Relaxed structures from a DFT study of one NO molecule in hydrogenated amorphous carbon (a-C:H) with 36% H (modelled as C96H54)

They can include metastable forms, forms that only their symmetry keeps from distorting, and reference structures, such as a clean host or a free molecule. Many lattices were held, and may come from another functional. Learned potentials proposed many of the starting structures, and made any amorphous part.

A cell of the film with one added NO (96 C, 54 H, 1 N and 1 O atoms, net moment 1 μB), relaxed in r2SCAN+rVV10:
152
Lattice="10.3738 -0.4074 0.0227 -0.4017 10.5563 0.1752 0.0237 0.1785 10.1646" pbc="T T T"
C 5.77 2.321 0.225
C 5.967 4.819 0.236
C 5.148 7.212 0.184
C 3.762 9.308 0.327
H 1.327 9.502 0.347
C 4.979 3.681 0.374
C 4.979 1.033 0.639
C 3.405 1.385 0.562
H 9.664 6.014 0.682
H 6.663 2.405 0.849
C 6.175 6.202 0.824
C 0.761 2.197 0.854
H 10.137 2.231 0.929
H 7.219 8.915 0.868
H 2.106 6.37 1.011
C 8.72 6.44 1.017
H 2.851 0.593 1.077
C 3.174 6.246 1.141
H 3.055 9.674 1.067
C 4.567 8.316 1.154
C 3.074 2.633 1.266
H 1.267 7.914 1.291
H 0.7 1.245 1.41
C 1.827 3.055 1.457
C 4.096 3.642 1.556
H 1.094 5.07 1.938
C 6.929 8.929 1.921
C 5.407 0.304 1.988
C 3.313 4.904 1.989
H 7.402 1.144 2.11
C 3.718 7.387 2.092
C 5.445 9.284 2.066
C 1.857 4.349 2.247
C 8.588 7.005 2.228
H -0.332 9.509 2.217
C 1.434 8.316 2.277
H 4.74 3.314 2.379
C 6.161 6.434 2.368
H 7.585 9.659 2.402
H 4.52 0.286 2.642
C 7.221 7.564 2.625
C 6.541 0.959 2.766
H 6.57 5.537 2.859
C 2.606 8.083 2.886
C 0.2 8.856 2.921
H 9.473 4.529 2.959
C 4.705 6.677 3.065
C 9.748 7.177 3.131
H 5.213 9.004 3.097
C 3.977 5.286 3.341
H 8.338 2.899 3.414
H 6.899 0.19 3.466
H 4.835 4.637 3.541
H 1.185 0.118 3.739
C 6.375 2.137 3.676
H 7.245 7.781 3.701
C 1.807 4.124 3.763
H 2.11 3.071 3.918
C -0.099 6.631 3.885
C 7.42 2.908 3.992
C 9.808 4.828 3.959
C 0.524 9.634 4.186
H -0.023 3.248 4.266
C 2.711 8.412 4.323
H 4.499 3.004 4.357
C 2.941 4.901 4.405
C 4.866 7.312 4.41
C 0.451 4.222 4.472
H 0.782 6.867 4.479
H 8.922 4.767 4.586
C 5.279 2.312 4.688
H 10.008 9.303 4.845
H 4.754 1.373 4.889
H 5.777 7.074 4.961
C 1.688 9.082 4.956
C 3.876 7.962 5.058
C 7.359 3.463 5.393
H 9.03 2.148 5.493
H 7.329 4.558 5.472
H 5.55 10.329 5.592
C 3.072 4.679 5.74
H 5.03 5.479 5.79
H 8.757 6.697 5.808
C 6.053 2.843 5.928
C 0.627 4.217 5.969
C 6.689 0.243 6.057
H 3.671 10.385 6.097
C 8.548 2.832 6.201
H 7.732 9.216 6.19
C 1.802 9.471 6.346
H 3.785 2.04 6.544
C 1.895 4.183 6.532
C 4.37 4.952 6.482
C 4 8.328 6.523
H 9.654 0.689 6.583
C 7.439 10.201 6.552
C 6.498 1.566 6.742
H 5.07 8.546 6.694
C 9.719 3.714 6.817
C 8.506 6.248 6.764
H -0.247 9.531 6.846
C 3.239 9.633 6.774
C 5.164 3.661 6.945
C 8.755 0.507 7.197
C 0.766 9.752 7.17
H 2.468 1.181 7.296
C 7.923 1.857 7.269
C 9.071 5.012 7.306
C 4.302 2.482 7.392
C 4.049 5.89 7.634
C 3.688 7.294 7.592
H 7.075 7.68 7.584
C 7.627 6.748 7.665
C 5.466 1.579 7.925
C 2.07 3.589 7.888
H 9.785 1.95 7.977
C 2.641 0.634 8.22
C 9.986 2.988 8.161
C 3.354 10.143 8.188
C 5.704 3.89 8.38
N 1.054 6.479 8.39
C 9.287 -0.093 8.522
C 4.996 0.289 8.505
C 3.345 2.979 8.49
H 8.95 9.374 8.548
C 0.984 3.199 8.588
C 8.604 4.838 8.562
C 1.012 10.331 8.551
C 7.728 2.371 8.708
C 6.223 2.544 8.907
C 4.01 5.469 8.926
C 7.59 5.888 8.907
C 3.347 7.684 8.862
C 0.347 0.641 9.09
C 8.81 3.457 9.071
C 6.426 4.978 9.121
C 4.337 4.031 9.17
H 8.53 -0.002 9.308
C 2.734 1.744 9.308
C 2.992 9.051 9.257
H 7.995 1.555 9.383
O 1.096 5.87 9.401
C 1.168 2.04 9.53
H 5.64 7.852 9.472
H 0.869 8.352 9.454
C 1.473 9.257 9.52
C 5.004 0.098 9.827
C 3.841 6.637 9.888
H 7.542 7.749 9.931
H 0.223 0.186 10.079
H 9.016 3.432 10.144
C 7.585 6.705 10.255

A cell of the film with one added NO (96 C, 54 H, 1 N and 1 O atoms, net moment 1 μB), relaxed in r2SCAN+rVV10:
152
Lattice="10.3738 -0.4074 0.0227 -0.4017 10.5563 0.1752 0.0237 0.1785 10.1646" pbc="T T T"
C 5.765 2.316 0.232
C 5.974 4.817 0.248
C 5.148 7.209 0.186
H 1.238 9.322 0.29
C 3.739 9.303 0.32
C 4.982 3.68 0.382
C 4.96 1.032 0.64
C 3.394 1.384 0.557
H 9.664 6.02 0.69
C 0.767 2.182 0.844
C 6.178 6.204 0.83
H 7.162 8.912 0.835
H 10.131 2.183 0.928
H 6.656 2.392 0.861
H 2.093 6.346 0.974
C 8.721 6.455 1.023
H 3.016 9.664 1.049
H 2.836 0.591 1.067
C 3.164 6.23 1.123
C 4.547 8.313 1.152
C 3.065 2.63 1.262
H 1.273 7.894 1.301
H 0.729 1.223 1.392
C 1.817 3.05 1.459
C 4.088 3.635 1.557
H 1.087 5.068 1.948
C 6.9 8.941 1.895
C 5.368 0.308 1.991
C 3.306 4.895 1.987
H 7.356 1.143 2.113
C 3.71 7.372 2.084
C 5.417 9.287 2.064
C 8.586 7.03 2.228
H -0.303 9.529 2.236
C 1.849 4.343 2.255
C 1.44 8.301 2.283
H 7.557 9.682 2.348
H 4.723 3.3 2.384
C 6.166 6.439 2.368
H 4.474 0.282 2.635
C 7.214 7.588 2.615
C 6.495 0.972 2.769
H 6.586 5.551 2.865
C 2.612 8.058 2.889
C 0.219 8.856 2.93
H 9.472 4.538 2.983
C 4.709 6.666 3.055
C 9.744 7.194 3.136
H 5.198 9.004 3.097
C 3.98 5.277 3.335
N 9.64 1.089 3.351
H 8.274 3 3.367
H 6.849 0.203 3.471
H 4.838 4.625 3.53
C 6.35 2.149 3.683
H 7.237 7.821 3.688
H 1.225 0.091 3.785
O 9.084 0.17 3.827
C 1.801 4.129 3.774
H 2.086 3.071 3.933
C -0.112 6.65 3.898
C 7.388 2.944 3.988
C 9.803 4.846 3.981
C 0.567 9.6 4.204
H -0.024 3.279 4.309
C 2.738 8.382 4.323
H 4.482 2.999 4.386
C 2.948 4.896 4.407
C 4.885 7.295 4.402
C 0.456 4.254 4.499
H 0.77 6.89 4.49
H 8.918 4.782 4.611
C 5.269 2.311 4.71
H 4.753 1.368 4.913
H 5.804 7.055 4.939
H -0.308 9.666 4.853
C 1.721 9.05 4.958
C 3.904 7.948 5.057
C 7.347 3.48 5.399
H 9.039 2.184 5.506
H 7.308 4.575 5.488
H 5.554 10.336 5.605
C 3.083 4.682 5.744
H 5.046 5.472 5.789
H 8.79 6.715 5.84
C 6.052 2.846 5.94
C 0.636 4.247 5.989
C 6.693 0.252 6.068
H 3.685 10.385 6.09
C 8.548 2.858 6.213
H 7.735 9.225 6.208
C 1.828 9.46 6.339
C 1.905 4.207 6.548
C 4.384 4.95 6.484
C 4.031 8.326 6.518
H 9.655 0.698 6.579
H 3.787 2.045 6.553
C 7.441 10.209 6.568
H 5.099 8.549 6.684
C 6.503 1.573 6.751
C 9.728 3.737 6.839
C 8.536 6.264 6.795
H -0.231 9.551 6.81
C 3.261 9.629 6.767
C 5.17 3.66 6.954
C 0.781 9.767 7.14
C 8.76 0.518 7.201
H 2.474 1.176 7.296
C 7.928 1.87 7.277
C 9.11 5.036 7.345
C 4.304 2.486 7.4
C 4.065 5.885 7.632
C 3.703 7.295 7.586
H 7.073 7.673 7.599
C 7.638 6.75 7.685
C 5.47 1.58 7.934
C 2.077 3.622 7.911
H 9.798 1.959 7.979
C 2.65 0.626 8.218
C 9.992 2.996 8.173
C 3.366 10.139 8.181
C 5.713 3.887 8.39
C 9.299 -0.089 8.522
C 5 0.287 8.509
C 3.35 2.986 8.498
H 8.954 9.379 8.541
C 1.018 10.319 8.531
C 0.988 3.218 8.604
C 8.638 4.854 8.599
C 7.733 2.375 8.718
C 3.378 7.681 8.848
C 6.227 2.542 8.917
C 4.026 5.466 8.92
C 7.6 5.889 8.925
C 0.363 0.635 9.08
C 8.817 3.457 9.088
C 6.438 4.973 9.135
C 4.348 4.032 9.175
C 3 9.039 9.236
H 8.548 0.002 9.313
C 2.735 1.743 9.303
H 0.918 8.244 9.255
H 8.004 1.556 9.388
C 1.462 9.178 9.441
C 1.176 2.038 9.52
H 5.642 7.851 9.478
C 4.99 0.096 9.831
C 3.848 6.63 9.877
H 7.539 7.753 9.935
H 0.253 0.18 10.07
H 9.023 3.414 10.16
C 7.585 6.71 10.263

A cell of the film with one added NO (96 C, 54 H, 1 N and 1 O atoms, net moment 1 μB), relaxed in r2SCAN+rVV10:
152
Lattice="10.3738 -0.4074 0.0227 -0.4017 10.5563 0.1752 0.0237 0.1785 10.1646" pbc="T T T"
C 5.764 2.319 0.231
C 5.975 4.819 0.247
C 5.151 7.211 0.185
H 1.232 9.315 0.284
C 3.737 9.305 0.319
C 4.981 3.683 0.381
C 4.962 1.034 0.641
C 3.396 1.386 0.56
H 9.669 6.023 0.692
C 6.181 6.206 0.829
H 7.151 8.905 0.815
C 0.767 2.18 0.854
H 10.132 2.184 0.94
H 6.655 2.397 0.858
H 2.097 6.346 0.972
C 8.726 6.46 1.023
H 3.014 9.665 1.047
H 2.837 0.593 1.07
C 3.168 6.231 1.122
C 4.548 8.315 1.149
C 3.067 2.632 1.265
H 1.277 7.889 1.297
H 0.73 1.224 1.401
C 1.82 3.051 1.462
C 4.09 3.638 1.557
H 1.089 5.069 1.946
C 6.901 8.942 1.877
C 5.375 0.308 1.991
C 3.309 4.898 1.987
H 7.36 1.153 2.101
C 3.714 7.373 2.082
C 5.42 9.289 2.059
C 8.592 7.04 2.226
H -0.294 9.535 2.22
C 1.852 4.346 2.255
C 1.446 8.302 2.276
H 7.566 9.684 2.318
H 4.728 3.305 2.383
C 6.171 6.443 2.367
H 4.483 0.285 2.64
C 7.217 7.596 2.608
C 6.505 0.976 2.763
H 6.593 5.558 2.866
C 2.617 8.06 2.886
C 0.229 8.868 2.919
H 9.467 4.558 2.983
C 4.713 6.67 3.054
C 9.749 7.208 3.138
H 5.209 9.004 3.093
C 3.982 5.281 3.336
O 9.485 0.917 3.417
H 8.286 2.991 3.376
H 6.875 0.201 3.457
H 4.84 4.629 3.532
H 1.275 0.113 3.732
C 6.356 2.149 3.681
H 7.239 7.84 3.678
C 1.803 4.133 3.773
H 2.091 3.077 3.935
C -0.108 6.663 3.9
N 9.03 -0.026 3.954
C 7.395 2.941 3.989
C 9.805 4.859 3.982
C 0.596 9.633 4.175
H -0.031 3.286 4.292
C 2.74 8.385 4.318
H 4.487 3.002 4.38
C 2.947 4.902 4.407
C 4.887 7.299 4.4
C 0.452 4.253 4.491
H 0.773 6.901 4.494
H 8.921 4.794 4.613
C 5.272 2.312 4.705
H -0.281 9.74 4.824
H 4.752 1.371 4.908
H 5.806 7.061 4.937
C 1.727 9.066 4.948
C 3.904 7.95 5.055
C 7.35 3.476 5.4
H 9.039 2.173 5.507
H 7.316 4.571 5.489
H 5.543 10.336 5.612
C 3.081 4.686 5.744
H 5.044 5.474 5.787
H 8.787 6.71 5.838
C 6.052 2.847 5.938
C 0.635 4.241 5.986
C 6.68 0.25 6.079
H 3.688 10.389 6.091
C 8.549 2.849 6.212
H 7.701 9.204 6.258
C 1.827 9.472 6.332
C 1.902 4.208 6.545
C 4.383 4.953 6.482
C 4.028 8.329 6.517
H 9.635 0.676 6.582
H 3.785 2.048 6.552
C 7.419 10.197 6.598
H 5.096 8.551 6.683
C 6.498 1.575 6.752
C 9.728 3.729 6.836
C 8.536 6.259 6.793
H -0.234 9.569 6.797
C 3.26 9.634 6.766
C 5.169 3.663 6.953
C 0.779 9.779 7.131
C 8.746 0.51 7.216
H 2.474 1.182 7.299
C 7.924 1.867 7.279
C 9.11 5.029 7.342
C 4.302 2.49 7.4
C 4.065 5.887 7.63
C 3.702 7.298 7.585
H 7.075 7.668 7.601
C 7.641 6.746 7.686
C 5.466 1.583 7.935
C 2.074 3.624 7.913
H 9.8 1.952 7.977
C 2.648 0.629 8.22
C 9.992 2.99 8.171
C 3.364 10.142 8.18
C 5.713 3.889 8.389
C 9.295 -0.09 8.536
C 4.997 0.291 8.51
C 3.349 2.989 8.498
C 1.016 10.323 8.528
C 0.988 3.221 8.607
C 8.64 4.849 8.598
H 8.952 9.378 8.557
C 7.731 2.374 8.719
C 3.38 7.684 8.847
C 6.225 2.544 8.917
C 4.027 5.469 8.918
C 7.605 5.885 8.926
C 0.363 0.637 9.084
C 8.818 3.452 9.086
C 6.44 4.973 9.134
C 4.348 4.035 9.174
H 0.919 8.242 9.242
C 2.999 9.041 9.234
H 8.55 0.002 9.334
C 2.734 1.746 9.307
H 7.998 1.555 9.39
C 1.46 9.177 9.433
C 1.174 2.041 9.528
H 5.645 7.853 9.476
C 4.989 0.098 9.831
C 3.85 6.632 9.876
H 7.544 7.75 9.931
H 0.26 0.179 10.073
H 9.027 3.408 10.158
C 7.59 6.709 10.262

A cell of the film with one added NO (96 C, 54 H, 1 N and 1 O atoms, net moment 1 μB), relaxed in r2SCAN+rVV10:
152
Lattice="10.3738 -0.4074 0.0227 -0.4017 10.5563 0.1752 0.0237 0.1785 10.1646" pbc="T T T"
C 5.779 2.338 0.22
C 5.975 4.839 0.219
C 5.139 7.229 0.17
C 3.747 9.328 0.314
H 1.256 9.356 0.299
C 4.989 3.702 0.366
C 4.987 1.049 0.634
C 3.415 1.406 0.564
H 9.639 5.979 0.62
H 6.67 2.422 0.847
C 6.17 6.224 0.799
H 7.217 8.918 0.834
C 0.778 2.206 0.864
H 10.148 2.227 0.943
H 2.085 6.375 0.97
C 8.705 6.427 0.96
H 3.028 9.693 1.045
H 2.857 0.619 1.082
C 3.158 6.26 1.115
C 4.552 8.335 1.142
C 3.085 2.656 1.264
H 1.236 7.965 1.308
H 0.734 1.251 1.419
C 1.837 3.07 1.464
C 4.105 3.667 1.549
H 1.096 5.087 1.926
C 6.934 8.93 1.889
C 5.425 0.312 1.976
C 3.314 4.927 1.978
C 5.451 9.292 2.045
H 7.423 1.15 2.107
C 3.699 7.405 2.077
C 1.863 4.373 2.244
C 8.578 6.967 2.178
C 6.158 6.448 2.343
C 1.4 8.32 2.311
H 4.749 3.343 2.374
H 9.994 9.091 2.355
H 7.592 9.661 2.365
H 4.546 0.291 2.63
C 7.23 7.565 2.591
C 6.56 0.96 2.76
H 6.557 5.546 2.832
H 9.485 4.406 2.933
C 2.581 8.071 2.898
C 4.702 6.701 3.043
C 0.15 8.788 2.98
C 9.734 7.084 3.073
H 5.228 9.013 3.078
C 3.981 5.314 3.331
H 8.373 2.851 3.431
H 6.915 0.184 3.455
H 4.837 4.663 3.535
C 6.397 2.134 3.678
H 7.275 7.782 3.667
C 1.82 4.181 3.76
C -0.111 6.541 3.82
O 2.781 0.775 3.89
H 2.152 3.124 3.924
C 9.802 4.744 3.926
C 7.45 2.891 3.999
H 0.064 3.19 4.309
C 2.687 8.373 4.335
H 4.518 3.003 4.354
C 2.945 4.944 4.398
H 0.768 6.785 4.416
C 4.876 7.348 4.381
C 0.345 9.356 4.371
H 0.239 10.448 4.39
C 0.475 4.2 4.48
H 8.916 4.698 4.549
N 2.095 1.471 4.567
C 5.306 2.321 4.69
H 4.788 1.386 4.9
H 5.798 7.124 4.92
C 3.884 7.982 5.046
H 9.899 8.583 5.026
C 1.642 8.987 5.007
C 7.384 3.468 5.391
H 9.061 2.165 5.509
H 7.352 4.565 5.453
H 5.571 10.348 5.596
C 3.084 4.708 5.738
H 5.049 5.497 5.775
H 8.771 6.681 5.778
C 6.075 2.858 5.925
C 0.646 4.247 5.977
C 6.71 0.26 6.062
H 3.642 10.4 6.072
C 8.571 2.85 6.21
H 7.754 9.234 6.204
C 1.804 9.441 6.364
H 3.789 2.057 6.537
C 1.911 4.229 6.541
C 4.389 4.97 6.47
C 4.021 8.349 6.509
H 9.673 0.705 6.598
C 7.459 10.218 6.564
C 6.516 1.583 6.744
C 8.525 6.252 6.745
H 5.089 8.577 6.669
C 9.74 3.736 6.827
C 3.242 9.643 6.763
C 5.179 3.675 6.936
H -0.248 9.56 6.859
C 8.772 0.525 7.21
C 0.767 9.787 7.167
H 2.472 1.2 7.299
C 7.941 1.876 7.276
C 9.11 5.038 7.314
C 4.309 2.499 7.383
H 7.053 7.666 7.526
C 4.064 5.904 7.621
C 7.624 6.749 7.628
C 3.7 7.316 7.576
C 5.476 1.595 7.92
C 2.083 3.641 7.908
H 9.806 1.973 7.99
C 2.65 0.65 8.221
C 10.001 3.013 8.173
C 3.362 10.159 8.175
C 5.714 3.902 8.371
C 9.301 -0.071 8.54
C 5.002 0.305 8.497
C 3.358 3.002 8.488
C 1.018 10.349 8.544
C 0.997 3.241 8.607
C 8.635 4.871 8.569
H 8.956 9.395 8.573
C 7.74 2.394 8.71
C 3.373 7.702 8.837
C 6.233 2.56 8.903
C 4.022 5.484 8.909
C 7.589 5.905 8.879
C 0.366 0.66 9.098
C 8.82 3.481 9.076
C 6.434 4.99 9.105
C 4.35 4.048 9.16
C 3.002 9.061 9.233
H 8.547 0.03 9.328
C 2.745 1.765 9.307
H 0.916 8.273 9.274
H 8.008 1.582 9.389
C 1.468 9.205 9.45
C 1.183 2.063 9.534
H 5.627 7.877 9.461
C 4.998 0.117 9.82
C 3.839 6.651 9.866
H 7.538 7.774 9.893
H 0.259 0.205 10.089
H 9.022 3.449 10.149
C 7.574 6.729 10.212

A cell of the film with one added NO (96 C, 54 H, 1 N and 1 O atoms, net moment 1 μB), relaxed in r2SCAN+rVV10:
152
Lattice="10.3738 -0.4074 0.0227 -0.4017 10.5563 0.1752 0.0237 0.1785 10.1646" pbc="T T T"
C 5.779 2.344 0.218
C 5.974 4.843 0.216
C 5.139 7.233 0.17
C 3.75 9.334 0.315
H 1.264 9.366 0.309
C 4.988 3.706 0.363
C 4.99 1.054 0.633
C 3.417 1.41 0.564
H 9.637 5.977 0.619
H 6.671 2.429 0.844
C 6.17 6.228 0.797
H 7.218 8.919 0.835
C 0.779 2.211 0.862
H 10.148 2.231 0.941
H 2.083 6.383 0.967
C 8.704 6.426 0.959
H 3.034 9.701 1.047
H 2.859 0.623 1.082
C 3.155 6.268 1.113
C 4.554 8.34 1.142
C 3.086 2.659 1.267
H 1.222 7.972 1.318
H 0.736 1.258 1.419
C 1.837 3.077 1.46
C 4.104 3.674 1.547
H 1.094 5.093 1.921
C 6.937 8.931 1.891
C 5.433 0.318 1.973
C 3.311 4.934 1.975
C 5.454 9.298 2.045
H 7.432 1.16 2.104
C 3.697 7.413 2.075
C 1.86 4.378 2.239
C 8.577 6.965 2.178
C 6.156 6.452 2.342
C 1.391 8.33 2.32
H 4.75 3.353 2.373
H 9.984 9.094 2.365
H 7.596 9.662 2.366
H 4.556 0.302 2.631
C 7.23 7.565 2.591
C 6.568 0.967 2.755
H 6.55 5.549 2.832
H 9.482 4.405 2.928
C 2.58 8.084 2.899
C 4.698 6.708 3.04
C 0.139 8.791 2.99
C 9.734 7.079 3.07
H 5.229 9.021 3.079
C 3.976 5.32 3.33
H 6.925 0.192 3.45
H 8.376 2.857 3.432
H 4.833 4.67 3.534
C 6.4 2.14 3.674
H 7.277 7.781 3.668
C 1.823 4.163 3.752
C -0.104 6.534 3.812
N 2.763 0.563 3.878
H 2.168 3.134 3.893
C 9.806 4.739 3.921
C 7.452 2.897 3.998
H 4.517 3.005 4.349
H 0.056 3.182 4.295
C 2.686 8.39 4.329
C 2.943 4.945 4.398
H 0.777 6.777 4.405
C 4.866 7.352 4.377
C 0.316 9.347 4.39
H 0.143 10.428 4.433
C 0.473 4.188 4.471
H 8.92 4.701 4.546
O 2.265 1.323 4.648
C 5.306 2.325 4.685
H 4.79 1.387 4.892
H 5.785 7.126 4.919
C 3.875 7.991 5.044
H 9.908 8.502 5.048
C 1.642 9.033 5
C 7.384 3.471 5.391
H 9.057 2.164 5.508
H 7.354 4.567 5.455
H 5.571 10.352 5.591
C 3.084 4.709 5.733
H 5.048 5.5 5.775
H 8.768 6.677 5.773
C 6.074 2.861 5.923
C 0.645 4.235 5.971
C 6.709 0.262 6.06
H 3.644 10.406 6.078
C 8.569 2.849 6.209
H 7.753 9.236 6.202
C 1.803 9.451 6.37
H 3.789 2.059 6.535
C 1.909 4.223 6.535
C 4.386 4.974 6.469
C 4.017 8.354 6.509
H 9.671 0.706 6.599
C 7.457 10.219 6.564
C 6.514 1.585 6.742
C 8.525 6.25 6.742
H 5.086 8.58 6.664
C 9.74 3.732 6.824
C 3.241 9.649 6.767
C 5.177 3.678 6.934
H -0.248 9.566 6.863
C 8.77 0.526 7.211
C 0.768 9.783 7.175
H 2.469 1.2 7.301
C 7.939 1.877 7.275
C 9.111 5.037 7.311
C 4.308 2.502 7.381
H 7.054 7.667 7.522
C 4.062 5.908 7.62
C 7.626 6.75 7.624
C 3.698 7.319 7.575
C 5.475 1.599 7.918
C 2.081 3.642 7.906
H 9.807 1.972 7.991
C 2.649 0.652 8.224
C 10.001 3.012 8.171
C 3.362 10.163 8.178
C 5.713 3.906 8.369
C 9.3 -0.07 8.541
C 5.002 0.309 8.497
C 3.357 3.005 8.487
C 0.996 3.244 8.607
C 8.636 4.871 8.566
H 8.954 9.395 8.575
C 1.018 10.348 8.552
C 7.739 2.396 8.709
C 3.374 7.706 8.838
C 6.232 2.565 8.901
C 4.02 5.488 8.908
C 7.59 5.907 8.877
C 0.365 0.661 9.101
C 8.82 3.482 9.073
C 6.434 4.993 9.102
C 4.349 4.052 9.158
C 3.003 9.065 9.236
H 8.546 0.032 9.329
C 2.746 1.768 9.308
H 0.918 8.277 9.291
H 8.005 1.585 9.389
C 1.183 2.066 9.535
H 5.627 7.882 9.461
C 1.471 9.209 9.46
C 5.001 0.123 9.82
C 3.839 6.656 9.866
H 7.54 7.777 9.891
H 0.256 0.21 10.093
H 9.021 3.45 10.147
C 7.574 6.731 10.21

A cell of the film with one added NO (96 C, 54 H, 1 N and 1 O atoms, net moment 1 μB), relaxed in r2SCAN+rVV10:
152
Lattice="10.3738 -0.4074 0.0227 -0.4017 10.5563 0.1752 0.0237 0.1785 10.1646" pbc="T T T"
C 5.77 2.317 0.237
C 5.972 4.818 0.249
C 5.148 7.212 0.184
H 1.239 9.316 0.301
C 3.74 9.306 0.32
C 4.983 3.68 0.385
C 4.973 1.029 0.647
C 3.402 1.385 0.574
H 9.647 5.986 0.691
C 6.171 6.205 0.83
C 0.766 2.189 0.873
H 10.139 2.216 0.947
H 6.659 2.398 0.867
H 7.207 8.912 0.87
H 2.1 6.338 0.964
C 8.706 6.425 1.025
H 2.844 0.592 1.084
C 3.17 6.231 1.12
C 4.551 8.315 1.15
H 3.019 9.665 1.051
C 3.073 2.63 1.285
H 1.255 7.837 1.289
H 0.706 1.232 1.421
C 1.825 3.045 1.492
C 4.096 3.639 1.566
H 1.091 5.071 1.925
C 6.917 8.923 1.923
C 5.401 0.301 1.996
C 3.315 4.901 1.992
H 7.403 1.126 2.121
C 3.705 7.378 2.08
C 5.431 9.279 2.067
C 8.569 6.983 2.236
H -0.346 9.452 2.194
C 1.855 4.361 2.261
C 1.415 8.258 2.267
H 4.74 3.312 2.39
C 6.153 6.433 2.37
H 7.572 9.654 2.405
C 7.21 7.56 2.629
H 4.514 0.286 2.652
C 6.541 0.948 2.778
H 6.559 5.535 2.862
C 2.592 8.057 2.877
C 0.183 8.801 2.904
H 9.478 4.484 2.985
C 4.7 6.675 3.056
C 9.725 7.144 3.137
H 5.199 8.996 3.096
C 3.985 5.291 3.34
H 8.366 2.859 3.441
H 6.891 0.174 3.476
H 4.84 4.639 3.546
H 1.265 0.029 3.585
C 6.391 2.127 3.692
H 7.237 7.779 3.704
C 1.799 4.227 3.785
C -0.123 6.61 3.899
C 7.443 2.887 4.011
H 2.141 3.13 3.966
C 9.793 4.807 3.983
C 0.535 9.607 4.131
C 2.705 8.399 4.311
H 4.522 3.01 4.365
H 0.04 3.254 4.359
C 2.948 4.939 4.414
C 4.861 7.313 4.4
C 0.477 4.263 4.522
H 0.763 6.854 4.483
H 8.908 4.735 4.608
C 5.297 2.316 4.7
H -0.348 9.798 4.749
N 2.11 1.798 4.78
H 4.755 1.387 4.9
H 5.776 7.081 4.947
C 1.677 9.067 4.939
C 3.871 7.961 5.048
O 0.986 1.602 5.132
C 7.376 3.461 5.407
H 9.065 2.169 5.529
H 7.336 4.558 5.47
H 5.563 10.34 5.609
C 3.086 4.705 5.758
H 5.06 5.472 5.787
H 8.78 6.712 5.839
C 6.069 2.844 5.941
C 0.646 4.296 6.012
C 6.703 0.249 6.075
H 3.648 10.393 6.081
C 8.568 2.85 6.226
H 7.745 9.221 6.22
C 1.792 9.461 6.332
C 4.397 4.954 6.483
C 4.006 8.336 6.51
H 9.66 0.692 6.616
H 3.791 2.047 6.553
C 1.913 4.251 6.571
C 7.451 10.207 6.578
H 5.074 8.567 6.666
C 6.512 1.572 6.758
C 8.525 6.264 6.795
H -0.259 9.578 6.813
C 3.23 9.634 6.762
C 9.735 3.748 6.851
C 5.179 3.659 6.954
C 0.757 9.767 7.147
C 8.763 0.514 7.225
H 2.468 1.186 7.31
C 7.936 1.867 7.291
C 4.308 2.486 7.4
C 9.101 5.04 7.35
C 4.076 5.891 7.63
C 3.7 7.301 7.582
H 7.061 7.673 7.596
C 7.627 6.751 7.684
C 5.473 1.58 7.936
C 2.082 3.635 7.926
H 9.805 1.969 7.987
C 2.642 0.629 8.227
C 9.998 3.007 8.185
C 3.353 10.142 8.18
C 5.716 3.886 8.393
C 4.994 0.289 8.508
C 3.355 2.988 8.503
C 1.009 10.321 8.541
C 9.293 -0.088 8.552
C 0.994 3.228 8.617
C 8.632 4.86 8.605
H 8.948 9.379 8.577
C 7.737 2.378 8.728
C 3.376 7.684 8.845
C 6.23 2.542 8.922
C 4.034 5.47 8.918
C 7.592 5.893 8.926
C 0.36 0.639 9.1
C 8.818 3.465 9.096
C 6.436 4.973 9.136
C 4.351 4.033 9.176
C 2.996 9.041 9.238
H 8.543 0.008 9.344
C 2.737 1.747 9.317
H 0.915 8.244 9.26
H 8.008 1.563 9.403
C 1.459 9.178 9.448
C 1.177 2.046 9.541
H 5.644 7.855 9.477
C 4.99 0.097 9.831
C 3.852 6.633 9.874
H 7.543 7.754 9.945
H 0.261 0.183 10.091
H 9.021 3.425 10.169
C 7.578 6.709 10.264
